Relaxed structures from a DFT study of an adlayer of Me-amd on Si-terminated CoSi2(111)

They can include metastable forms and reference structures, such as a clean host or a free molecule. Learned potentials proposed many of the starting structures, and made any amorphous part.

A slab (C16Co48H36N8Si96), relaxed in rev-vdW-DF2 with the first 72 atoms held:
204
Lattice="13.1029 0 0 -6.5515 11.3475 0 0 0 30" pbc="T T F"
Si 4.368 0 6
Si 10.919 0 6
Si 1.092 1.891 6
Si 7.643 1.891 6
Si -2.184 3.783 6
Si 4.368 3.783 6
Si 1.092 5.674 6
Si 7.643 5.674 6
Si -2.184 7.565 6
Si 4.368 7.565 6
Si -5.46 9.456 6
Si 1.092 9.456 6
Co 2.184 0 6.772
Co 8.735 0 6.772
Co -1.092 1.891 6.772
Co 5.46 1.891 6.772
Co 2.184 3.783 6.772
Co 8.735 3.783 6.772
Co -1.092 5.674 6.772
Co 5.459 5.674 6.772
Co -4.368 7.565 6.772
Co 2.184 7.565 6.772
Co -1.092 9.456 6.772
Co 5.459 9.456 6.772
Si 0 0 7.544
Si 6.551 0 7.544
Si 3.276 1.891 7.544
Si 9.827 1.891 7.544
Si 0 3.783 7.544
Si 6.551 3.783 7.544
Si -3.276 5.674 7.544
Si 3.276 5.674 7.544
Si 0 7.565 7.544
Si 6.551 7.565 7.544
Si -3.276 9.456 7.544
Si 3.276 9.456 7.544
Si 2.184 0 9.088
Si 8.735 0 9.088
Si -1.092 1.891 9.088
Si 5.46 1.891 9.088
Si 2.184 3.783 9.088
Si 8.735 3.783 9.088
Si -1.092 5.674 9.088
Si 5.459 5.674 9.088
Si -4.368 7.565 9.088
Si 2.184 7.565 9.088
Si -1.092 9.456 9.088
Si 5.459 9.456 9.088
Co 0 0 9.861
Co 6.551 0 9.861
Co 3.276 1.891 9.861
Co 9.827 1.891 9.861
Co 0 3.783 9.861
Co 6.551 3.783 9.861
Co -3.276 5.674 9.861
Co 3.276 5.674 9.861
Co 0 7.565 9.861
Co 6.551 7.565 9.861
Co -3.276 9.456 9.861
Co 3.276 9.456 9.861
Si 4.368 0 10.633
Si 10.919 0 10.633
Si 1.092 1.891 10.633
Si 7.643 1.891 10.633
Si -2.184 3.783 10.633
Si 4.368 3.783 10.633
Si 1.092 5.674 10.633
Si 7.643 5.674 10.633
Si -2.184 7.565 10.633
Si 4.368 7.565 10.633
Si -5.46 9.456 10.633
Si 1.092 9.456 10.633
Si 0.016 0.017 12.176
Si 6.564 0.017 12.178
Si 3.297 1.881 12.171
Si 9.824 1.881 12.172
Si -0.032 3.784 12.171
Si 6.525 3.78 12.18
Si -3.271 5.699 12.179
Si 3.283 5.686 12.171
Si 0.009 7.55 12.178
Si 6.564 7.539 12.178
Si -3.275 9.462 12.174
Si 3.26 9.457 12.175
Co 1.113 1.931 12.944
Co 1.101 5.638 12.94
Co 4.388 7.581 12.943
Co 7.633 9.447 12.917
Co 4.383 11.336 12.936
Co 7.648 1.915 12.966
Co 4.335 3.794 12.961
Co 10.871 3.793 12.955
Co 7.655 5.638 12.963
Co -2.168 7.598 12.954
Co 1.065 9.453 12.961
Co -2.161 11.328 12.971
Si 2.184 0.004 13.636
Si -1.092 1.897 13.64
Si 2.189 7.559 13.647
Si 8.742 0.002 13.663
Si 5.455 1.9 13.674
Si -1.095 5.673 13.673
Si 5.455 5.674 13.702
Si 8.731 7.56 13.688
Si 5.468 9.463 13.735
Si 2.19 3.784 13.783
Si 8.721 3.766 13.805
Si -1.082 9.463 13.801
Si 1.159 1.929 15.247
Si 1.109 5.623 15.224
Si -2.169 7.604 15.239
Si 4.39 7.617 15.228
Si 7.623 9.435 15.193
Si 4.399 11.319 15.247
Si 7.671 1.904 15.298
Si 4.312 3.776 15.268
Si 10.838 3.756 15.254
Si 7.654 5.596 15.257
Si 1.047 9.481 15.287
Si -2.122 11.306 15.299
Co -1.064 1.889 15.904
Co 5.461 1.886 15.943
Co 2.165 7.568 15.913
Co -4.333 11.325 15.894
Co 2.211 11.336 15.929
Co -1.107 5.659 15.971
Co 5.45 5.686 16.016
Co 8.709 7.537 16.001
Co 5.503 9.481 16.131
Co 2.177 3.803 16.323
Co 8.718 3.762 16.348
Co -1.087 9.434 16.356
Si 0.073 0.087 16.544
Si -0.114 3.764 16.564
Si 6.421 3.765 16.642
Si -3.23 5.739 16.581
Si 3.319 5.779 16.595
Si 0.055 7.465 16.555
Si -3.375 9.443 16.564
Si 6.604 0.048 16.736
Si 3.297 1.837 16.706
Si 9.886 1.819 16.698
Si 6.568 7.5 16.663
Si 3.276 9.462 16.66
N 5.896 8.696 18.022
N 1.971 3.843 18.338
H 1.145 5.775 18.342
H -5.273 9.487 18.304
N 8.863 3.942 18.369
H 7.553 5.581 18.416
H -2.223 7.523 18.358
N 3.592 8.826 18.426
N -1.1 9.3 18.385
N 3.02 1.801 18.518
N 10.103 2.007 18.506
H 11.008 0.142 18.578
H -2.713 11.248 18.6
N 0 11.312 18.569
H 7.334 1.883 18.652
C 4.765 8.359 18.784
H 1.565 9.073 18.798
C 6.941 9.26 18.908
C 1.349 4.958 19.047
C 2.369 2.827 19.093
C 9.596 3.104 19.096
C 8.182 5.006 19.108
C -1.716 8.171 19.082
C 10.849 1.003 19.244
C -0.543 10.228 19.153
C 3.381 0.622 19.285
C 7.067 1.077 19.348
C 2.44 8.656 19.309
H 6.577 10.193 19.373
H 0.383 4.675 19.506
H 2.237 7.599 19.527
H 11.845 1.368 19.555
H 8.891 5.714 19.577
H -0.968 7.552 19.613
H 2.495 0.131 19.726
H 7.242 8.548 19.695
H 2.009 5.348 19.844
H -2.473 8.509 19.816
H 7.969 0.8 19.922
H 7.524 4.591 19.895
H 4.165 6.649 19.904
H 6.308 1.48 20.042
H 5.902 7.004 20.006
C 4.907 7.461 19.979
H 10.294 0.648 20.133
H 4.101 0.859 20.087
H 2.612 9.198 20.257
C 2.098 2.821 20.576
C 9.842 3.356 20.561
H 10.145 4.401 20.721
C -0.513 10.077 20.653
H 1.032 3.01 20.773
H 4.731 7.991 20.93
H -0.123 9.087 20.933
H 2.371 1.871 21.043
H 10.627 2.705 20.959
H 2.663 3.623 21.078
H -1.528 10.146 21.076
H 0.109 10.841 21.129
H 8.926 3.192 21.153

A slab (C20Co48H45N10Si96), relaxed in rev-vdW-DF2 with the first 72 atoms held:
219
Lattice="13.1029 0 0 -6.5515 11.3475 0 0 0 30" pbc="T T F"
Si 4.368 0 6
Si 10.919 0 6
Si 1.092 1.891 6
Si 7.643 1.891 6
Si -2.184 3.783 6
Si 4.368 3.783 6
Si 1.092 5.674 6
Si 7.643 5.674 6
Si -2.184 7.565 6
Si 4.368 7.565 6
Si -5.46 9.456 6
Si 1.092 9.456 6
Co 2.184 0 6.772
Co 8.735 0 6.772
Co -1.092 1.891 6.772
Co 5.46 1.891 6.772
Co 2.184 3.783 6.772
Co 8.735 3.783 6.772
Co -1.092 5.674 6.772
Co 5.459 5.674 6.772
Co -4.368 7.565 6.772
Co 2.184 7.565 6.772
Co -1.092 9.456 6.772
Co 5.459 9.456 6.772
Si 0 0 7.544
Si 6.551 0 7.544
Si 3.276 1.891 7.544
Si 9.827 1.891 7.544
Si 0 3.783 7.544
Si 6.551 3.783 7.544
Si -3.276 5.674 7.544
Si 3.276 5.674 7.544
Si 0 7.565 7.544
Si 6.551 7.565 7.544
Si -3.276 9.456 7.544
Si 3.276 9.456 7.544
Si 2.184 0 9.088
Si 8.735 0 9.088
Si -1.092 1.891 9.088
Si 5.46 1.891 9.088
Si 2.184 3.783 9.088
Si 8.735 3.783 9.088
Si -1.092 5.674 9.088
Si 5.459 5.674 9.088
Si -4.368 7.565 9.088
Si 2.184 7.565 9.088
Si -1.092 9.456 9.088
Si 5.459 9.456 9.088
Co 0 0 9.861
Co 6.551 0 9.861
Co 3.276 1.891 9.861
Co 9.827 1.891 9.861
Co 0 3.783 9.861
Co 6.551 3.783 9.861
Co -3.276 5.674 9.861
Co 3.276 5.674 9.861
Co 0 7.565 9.861
Co 6.551 7.565 9.861
Co -3.276 9.456 9.861
Co 3.276 9.456 9.861
Si 4.368 0 10.633
Si 10.919 0 10.633
Si 1.092 1.891 10.633
Si 7.643 1.891 10.633
Si -2.184 3.783 10.633
Si 4.368 3.783 10.633
Si 1.092 5.674 10.633
Si 7.643 5.674 10.633
Si -2.184 7.565 10.633
Si 4.368 7.565 10.633
Si -5.46 9.456 10.633
Si 1.092 9.456 10.633
Si 6.581 0.077 12.166
Si 9.799 1.835 12.181
Si 3.31 1.962 12.171
Si 0.064 3.826 12.171
Si 6.498 3.756 12.17
Si 3.26 5.641 12.185
Si -3.237 5.743 12.156
Si 0.01 7.516 12.174
Si 6.555 7.616 12.158
Si -3.317 9.445 12.181
Si 3.326 9.515 12.171
Si 6.55 11.311 12.189
Co -2.158 3.8 12.842
Co 7.65 5.713 12.839
Co 1.137 9.489 12.845
Co 4.365 0.054 12.898
Co 1.139 1.903 12.908
Co 4.374 7.597 12.902
Co -2.168 7.599 13.089
Co 7.613 9.43 13.113
Co 7.611 1.925 13.156
Co 4.349 3.787 13.228
Co 1.12 5.657 13.171
Co 4.395 11.336 13.171
Si 8.769 3.851 13.425
Si -1.04 9.52 13.433
Si -1.05 1.943 13.492
Si 5.489 5.734 13.507
Si 2.205 0.005 13.623
Si 2.211 7.614 13.564
Si -1.117 5.619 13.721
Si 8.71 7.5 13.769
Si 2.155 11.307 13.757
Si 5.395 1.836 13.854
Si 2.139 3.705 13.873
Si 5.41 9.37 13.876
Si 10.735 3.518 15.105
Si 7.503 5.456 15.109
Si 0.982 9.239 15.118
Si 0.985 1.663 15.18
Si 4.208 7.407 15.228
Si -2.261 11.137 15.187
Si 7.377 1.564 15.438
Si -2.391 7.188 15.369
Si 7.445 9.086 15.413
Si 4.157 3.454 15.515
Si 0.911 5.314 15.474
Si 4.141 10.97 15.468
Co 8.479 3.472 15.582
Co -1.25 9.151 15.599
Co 11.844 1.535 15.685
Co 5.239 5.409 15.702
Co 1.969 7.283 15.811
Co -4.46 10.957 15.925
Co -1.297 5.317 15.997
Co 8.57 7.201 16.116
Co 1.985 11.094 16.055
Co 5.267 1.599 16.421
Co 1.983 3.409 16.402
Co 5.238 9.138 16.423
Si 6.474 11.147 16.51
Si 3.04 1.435 16.605
Si 9.665 1.791 16.575
Si -0.345 3.396 16.588
Si 6.42 3.628 16.592
Si 6.384 7.109 16.591
Si -0.252 7.364 16.587
Si -0.175 10.881 16.584
Si 9.579 5.137 16.673
Si 3.129 5.444 16.676
Si -3.243 9.059 16.745
Si 2.943 9.112 16.767
H 10.751 0.327 18.385
H 0.891 1.536 18.445
N 5.36 1.649 18.422
N 10.009 2.266 18.373
N 1.957 3.348 18.425
N 6.407 3.69 18.423
H 0.659 5.846 18.419
N -0.663 7.448 18.418
H 7.3 8.925 18.417
N 5.248 9.243 18.438
N 9.735 4.631 18.495
N 3.194 5.289 18.52
H 7.363 5.543 18.49
H -2.104 11.14 18.482
H 4.457 6.931 18.617
N -2.591 8.873 18.577
N 2.962 9.338 18.595
H -3.423 6.683 18.721
H 0.89 9.334 18.686
H -4.172 10.166 18.979
C 10.489 1.1 19.116
C 1.224 2.313 19.148
C 5.875 2.654 19.099
C 9.909 3.422 19.053
C 2.535 4.29 19.147
C -1.548 8.201 19.11
C 6.52 9.199 19.134
C 4.822 0.539 19.184
C 6.86 4.845 19.17
C 0.185 6.506 19.154
C 4.17 9.388 19.191
C 3.775 6.378 19.278
C 1.74 9.564 19.341
C -3.296 5.802 19.365
C -3.527 9.473 19.534
H 0.318 2.725 19.637
H 6.025 5.388 19.634
H 3.008 7.079 19.642
H 6.783 10.18 19.575
H 1.625 10.621 19.649
H 11.398 1.329 19.697
H 0.98 7.003 19.731
H 5.59 0.05 19.816
H 9.718 0.692 19.79
H 3.976 0.85 19.825
H -0.401 5.865 19.834
H 1.841 1.822 19.924
H -2.331 5.851 19.886
H 6.53 8.44 19.942
H 7.56 4.553 19.964
H -4.155 8.699 20.009
H 9.006 5.838 20.123
H 4.357 6.026 20.143
H 1.678 8.925 20.24
H -3.032 10.044 20.33
C 5.922 2.687 20.608
C 10.094 3.361 20.555
C -1.376 8.284 20.615
C 2.421 4.272 20.654
C 4.283 9.57 20.684
H -1.94 3.465 20.814
H -1.227 9.333 20.915
H 5.065 10.302 20.931
H 9.747 2.408 20.966
H 6.961 2.557 20.958
H 5.575 3.657 20.991
H 1.37 4.142 20.952
H -0.512 7.718 20.967
H 5.314 1.901 21.062
H 2.977 3.421 21.08
H 9.558 4.168 21.064
H 2.793 5.19 21.117
H 3.343 9.906 21.132
H -2.266 7.921 21.152
H 4.571 8.621 21.169

A slab (C20Co48H45N10Si96), relaxed in rev-vdW-DF2 with the first 72 atoms held:
219
Lattice="13.1029 0 0 -6.5515 11.3475 0 0 0 30" pbc="T T F"
Si 4.368 0 6
Si 10.919 0 6
Si 1.092 1.891 6
Si 7.643 1.891 6
Si -2.184 3.783 6
Si 4.368 3.783 6
Si 1.092 5.674 6
Si 7.643 5.674 6
Si -2.184 7.565 6
Si 4.368 7.565 6
Si -5.46 9.456 6
Si 1.092 9.456 6
Co 2.184 0 6.772
Co 8.735 0 6.772
Co -1.092 1.891 6.772
Co 5.46 1.891 6.772
Co 2.184 3.783 6.772
Co 8.735 3.783 6.772
Co -1.092 5.674 6.772
Co 5.459 5.674 6.772
Co -4.368 7.565 6.772
Co 2.184 7.565 6.772
Co -1.092 9.456 6.772
Co 5.459 9.456 6.772
Si 0 0 7.544
Si 6.551 0 7.544
Si 3.276 1.891 7.544
Si 9.827 1.891 7.544
Si 0 3.783 7.544
Si 6.551 3.783 7.544
Si -3.276 5.674 7.544
Si 3.276 5.674 7.544
Si 0 7.565 7.544
Si 6.551 7.565 7.544
Si -3.276 9.456 7.544
Si 3.276 9.456 7.544
Si 2.184 0 9.088
Si 8.735 0 9.088
Si -1.092 1.891 9.088
Si 5.46 1.891 9.088
Si 2.184 3.783 9.088
Si 8.735 3.783 9.088
Si -1.092 5.674 9.088
Si 5.459 5.674 9.088
Si -4.368 7.565 9.088
Si 2.184 7.565 9.088
Si -1.092 9.456 9.088
Si 5.459 9.456 9.088
Co 0 0 9.861
Co 6.551 0 9.861
Co 3.276 1.891 9.861
Co 9.827 1.891 9.861
Co 0 3.783 9.861
Co 6.551 3.783 9.861
Co -3.276 5.674 9.861
Co 3.276 5.674 9.861
Co 0 7.565 9.861
Co 6.551 7.565 9.861
Co -3.276 9.456 9.861
Co 3.276 9.456 9.861
Si 4.368 0 10.633
Si 10.919 0 10.633
Si 1.092 1.891 10.633
Si 7.643 1.891 10.633
Si -2.184 3.783 10.633
Si 4.368 3.783 10.633
Si 1.092 5.674 10.633
Si 7.643 5.674 10.633
Si -2.184 7.565 10.633
Si 4.368 7.565 10.633
Si -5.46 9.456 10.633
Si 1.092 9.456 10.633
Si 6.582 0.077 12.166
Si 9.799 1.836 12.181
Si 3.31 1.964 12.171
Si 0.063 3.828 12.171
Si 6.497 3.756 12.17
Si 3.259 5.641 12.185
Si -3.238 5.743 12.156
Si 0.009 7.515 12.174
Si 6.556 7.618 12.159
Si -3.317 9.445 12.18
Si 3.327 9.516 12.17
Si 6.55 11.311 12.19
Co -2.159 3.8 12.843
Co 7.649 5.713 12.839
Co 1.137 9.488 12.844
Co 4.366 0.055 12.897
Co 1.138 1.906 12.908
Co 4.374 7.597 12.901
Co -2.168 7.599 13.09
Co 7.614 9.432 13.12
Co 7.61 1.925 13.157
Co 4.347 3.787 13.233
Co 1.12 5.657 13.176
Co 4.395 11.336 13.171
Si 8.767 3.851 13.426
Si -1.04 9.521 13.43
Si -1.05 1.943 13.493
Si 5.488 5.734 13.506
Si 2.205 0.009 13.617
Si 2.211 7.614 13.562
Si -1.118 5.619 13.722
Si 8.709 7.499 13.769
Si 2.154 11.307 13.757
Si 5.394 1.836 13.855
Si 2.138 3.704 13.876
Si 5.409 9.369 13.876
Si 10.732 3.516 15.105
Si 7.501 5.454 15.108
Si 0.98 9.237 15.116
Si 0.984 1.663 15.181
Si 4.206 7.405 15.227
Si -2.263 11.137 15.185
Si 7.375 1.562 15.438
Si -2.394 7.185 15.368
Si 7.441 9.081 15.418
Si 4.153 3.45 15.52
Si 0.908 5.309 15.479
Si 4.139 10.968 15.468
Co 8.475 3.47 15.583
Co -1.253 9.149 15.595
Co 11.842 1.534 15.684
Co 5.237 5.405 15.7
Co 1.966 7.279 15.806
Co -4.463 10.955 15.915
Co -1.3 5.315 15.998
Co 8.567 7.197 16.116
Co 1.983 11.091 16.054
Co 5.266 1.596 16.422
Co 1.98 3.405 16.412
Co 5.235 9.135 16.423
Si 6.472 11.145 16.508
Si 3.037 1.428 16.613
Si 9.663 1.788 16.575
Si -0.349 3.394 16.592
Si 6.416 3.627 16.596
Si 6.38 7.105 16.591
Si -0.255 7.362 16.583
Si -0.177 10.877 16.578
Si 9.576 5.134 16.674
Si 3.129 5.443 16.676
Si -3.247 9.058 16.738
Si 2.94 9.107 16.765
H 10.746 0.322 18.385
H 0.853 1.558 18.43
N 5.371 1.642 18.419
N 10.006 2.262 18.373
N 1.948 3.352 18.439
N 6.397 3.694 18.43
H 0.671 5.86 18.417
N -0.667 7.45 18.413
H 7.295 8.921 18.418
N 5.243 9.239 18.438
N 9.735 4.628 18.495
N 3.198 5.286 18.516
H 7.351 5.548 18.482
H -2.012 11.093 18.504
N -2.596 8.874 18.57
N 2.957 9.332 18.594
H -3.419 6.68 18.72
H 4.491 6.906 18.652
H 0.885 9.335 18.684
H -4.173 10.173 18.968
C 10.487 1.096 19.115
C 5.875 2.65 19.101
C 9.908 3.418 19.053
C -1.553 8.201 19.105
C 6.515 9.197 19.134
C 4.855 0.53 19.193
C 1.222 2.301 19.151
C 2.541 4.29 19.152
C 6.862 4.849 19.17
C 0.188 6.515 19.151
C 4.165 9.383 19.19
C 3.777 6.365 19.29
C 1.735 9.567 19.338
C -3.292 5.799 19.364
C -3.533 9.477 19.525
H 3.012 7.081 19.627
H 6.779 10.179 19.572
H 1.624 10.626 19.638
H 11.398 1.325 19.693
H 0.339 2.706 19.684
H 6.036 5.39 19.652
H 0.976 7.022 19.728
H 9.718 0.69 19.793
H 3.975 0.826 19.795
H -0.393 5.868 19.83
H 5.617 0.098 19.872
H 1.859 1.765 19.879
H 7.582 4.557 19.946
H -2.325 5.846 19.882
H 6.525 8.441 19.944
H -4.164 8.705 19.999
H 9.014 5.837 20.125
H 4.316 6 20.178
H 1.671 8.935 20.241
H -3.037 10.045 20.322
C 5.914 2.634 20.611
C 10.095 3.36 20.555
C -1.385 8.286 20.609
C 2.489 4.324 20.662
C 4.277 9.564 20.684
H -1.939 3.473 20.813
H -1.229 9.334 20.908
H 5.061 10.294 20.931
H 5.033 2.134 21.03
H 6.802 2.076 20.961
H 9.755 2.404 20.967
H 5.97 3.642 21.034
H 2.191 5.322 21.017
H -0.526 7.714 20.965
H 1.784 3.593 21.066
H 3.481 4.114 21.095
H 9.553 4.163 21.064
H -2.278 7.929 21.144
H 3.338 9.903 21.131
H 4.562 8.614 21.169

A slab (C20Co48H45N10Si96), relaxed in rev-vdW-DF2 with the first 72 atoms held:
219
Lattice="13.1029 0 0 -6.5515 11.3475 0 0 0 30" pbc="T T F"
Si 4.368 0 6
Si 10.919 0 6
Si 1.092 1.891 6
Si 7.643 1.891 6
Si -2.184 3.783 6
Si 4.368 3.783 6
Si 1.092 5.674 6
Si 7.643 5.674 6
Si -2.184 7.565 6
Si 4.368 7.565 6
Si -5.46 9.456 6
Si 1.092 9.456 6
Co 2.184 0 6.772
Co 8.735 0 6.772
Co -1.092 1.891 6.772
Co 5.46 1.891 6.772
Co 2.184 3.783 6.772
Co 8.735 3.783 6.772
Co -1.092 5.674 6.772
Co 5.459 5.674 6.772
Co -4.368 7.565 6.772
Co 2.184 7.565 6.772
Co -1.092 9.456 6.772
Co 5.459 9.456 6.772
Si 0 0 7.544
Si 6.551 0 7.544
Si 3.276 1.891 7.544
Si 9.827 1.891 7.544
Si 0 3.783 7.544
Si 6.551 3.783 7.544
Si -3.276 5.674 7.544
Si 3.276 5.674 7.544
Si 0 7.565 7.544
Si 6.551 7.565 7.544
Si -3.276 9.456 7.544
Si 3.276 9.456 7.544
Si 2.184 0 9.088
Si 8.735 0 9.088
Si -1.092 1.891 9.088
Si 5.46 1.891 9.088
Si 2.184 3.783 9.088
Si 8.735 3.783 9.088
Si -1.092 5.674 9.088
Si 5.459 5.674 9.088
Si -4.368 7.565 9.088
Si 2.184 7.565 9.088
Si -1.092 9.456 9.088
Si 5.459 9.456 9.088
Co 0 0 9.861
Co 6.551 0 9.861
Co 3.276 1.891 9.861
Co 9.827 1.891 9.861
Co 0 3.783 9.861
Co 6.551 3.783 9.861
Co -3.276 5.674 9.861
Co 3.276 5.674 9.861
Co 0 7.565 9.861
Co 6.551 7.565 9.861
Co -3.276 9.456 9.861
Co 3.276 9.456 9.861
Si 4.368 0 10.633
Si 10.919 0 10.633
Si 1.092 1.891 10.633
Si 7.643 1.891 10.633
Si -2.184 3.783 10.633
Si 4.368 3.783 10.633
Si 1.092 5.674 10.633
Si 7.643 5.674 10.633
Si -2.184 7.565 10.633
Si 4.368 7.565 10.633
Si -5.46 9.456 10.633
Si 1.092 9.456 10.633
Si 13.073 0.004 12.146
Si 3.247 5.67 12.14
Si 6.545 7.566 12.13
Si 3.288 1.866 12.15
Si 9.855 1.894 12.165
Si 6.513 3.705 12.158
Si -0.081 3.817 12.179
Si -3.265 5.685 12.181
Si -0.033 7.623 12.195
Si -3.243 9.438 12.177
Si 3.268 9.502 12.167
Si -0.054 11.325 12.184
Co 1.05 1.913 12.893
Co 1.046 5.724 12.892
Co 4.336 7.594 12.885
Co 7.612 9.436 12.922
Co 10.916 0.026 12.98
Co 7.658 1.801 12.958
Co 4.314 3.736 13.04
Co 7.569 5.656 12.97
Co 1.102 9.508 12.973
Co 10.884 3.797 13.126
Co -2.184 7.561 13.111
Co -2.217 11.342 13.107
Si 5.385 5.684 13.444
Si 2.112 0.003 13.48
Si 8.668 3.748 13.478
Si 2.107 3.816 13.501
Si 2.182 7.589 13.607
Si 8.705 7.565 13.598
Si 5.462 9.47 13.605
Si -1.057 1.88 13.701
Si 5.523 1.879 13.746
Si -1.034 5.675 13.805
Si -1.035 9.452 13.794
Si 2.267 11.319 13.825
Si 4.734 7.541 15.132
Si 1.477 1.992 15.198
Si 8.165 5.645 15.213
Si 1.327 5.705 15.207
Si -5.102 9.48 15.233
Si 7.99 1.812 15.306
Si 4.844 3.749 15.338
Si 1.339 9.442 15.294
Si 4.64 11.345 15.307
Si 4.781 0.019 15.383
Si -1.648 3.715 15.416
Si -1.81 7.506 15.458
Co 2.605 0.098 15.632
Co 9.256 3.694 15.598
Co 5.986 5.632 15.56
Co 2.653 3.932 15.667
Co 2.534 7.54 15.86
Co -4.015 7.591 15.862
Co 5.817 9.448 15.874
Co -0.621 1.794 15.977
Co 5.862 1.925 16.088
Co -0.797 9.433 16.118
Co -0.727 5.6 16.157
Co 2.478 11.264 16.33
Si 3.887 5.764 16.531
Si 3.684 9.33 16.521
Si 10.2 1.87 16.62
Si 3.525 2.018 16.639
Si 7.168 3.85 16.57
Si 6.83 7.478 16.555
Si -3.019 5.559 16.707
Si 0.379 7.538 16.723
Si -3.066 9.581 16.69
Si -5.97 11.265 16.687
Si 6.771 -0.001 16.774
Si 0.602 3.718 16.759
N 4.206 6.235 18.326
N 10.131 1.819 18.449
N 7.469 4.173 18.399
H 2.171 5.848 18.394
N 6.391 7.186 18.377
H 1.47 9.304 18.394
N 2.472 11.152 18.358
N 3.082 2.181 18.503
H 5.542 3.428 18.509
H -1.832 3.542 18.457
N 9.516 5.397 18.512
N -3.396 9.91 18.54
N -5.596 10.839 18.516
N 1.11 3.546 18.602
H 8.297 7.964 18.607
H 5.479 11.286 18.636
H 4.909 1.181 18.677
H -1.555 8.947 18.73
H -0.195 5.139 18.833
H -1.998 6.714 18.779
C 5.267 6.752 18.967
C 9.59 0.754 19.081
C 11.014 2.729 19.147
C 8.502 4.709 19.073
C 2.979 6.071 19.099
C 1.898 10.029 19.097
C 2.101 2.826 19.165
C 6.39 3.587 19.188
C 7.443 7.694 19.244
C -4.483 10.417 19.155
C 4.099 1.53 19.337
C 6.313 11.094 19.326
H -1.15 2.232 19.432
C -2.677 6.118 19.405
C -2.268 9.478 19.378
C 0.371 4.456 19.486
H 6.671 2.601 19.597
H 2.697 6.99 19.638
H 2.666 9.504 19.697
H 3.064 5.237 19.814
H 7.097 8.573 19.798
H -1.715 10.334 19.805
H 1.087 10.351 19.777
H 3.697 0.668 19.869
H -0.126 0.627 19.982
H 10.553 3.17 20.042
H 6.064 4.245 20.011
H -2.054 5.445 20.016
H 7.791 6.944 19.968
H 6.038 10.227 19.953
H 4.525 2.221 20.08
H 1.035 5.063 20.118
H -3.223 6.793 20.082
H -0.331 3.936 20.155
H -2.585 8.814 20.197
C 5.134 6.933 20.467
C 9.649 0.647 20.585
C 8.49 4.515 20.579
C 2.106 2.753 20.683
H 4.651 7.905 20.68
C -4.482 10.442 20.677
H 8.275 3.463 20.815
H 4.51 6.155 20.919
H 3.632 11.08 20.889
H 8.633 0.569 21.006
H 10.15 1.502 21.048
H 2.526 1.812 21.044
H 9.44 4.785 21.046
H 6.1 6.932 20.979
H 1.091 2.849 21.084
H 2.709 3.565 21.125
H 7.701 5.11 21.067
H -4.774 9.461 21.089
H -3.489 10.659 21.084
H -5.182 11.183 21.072
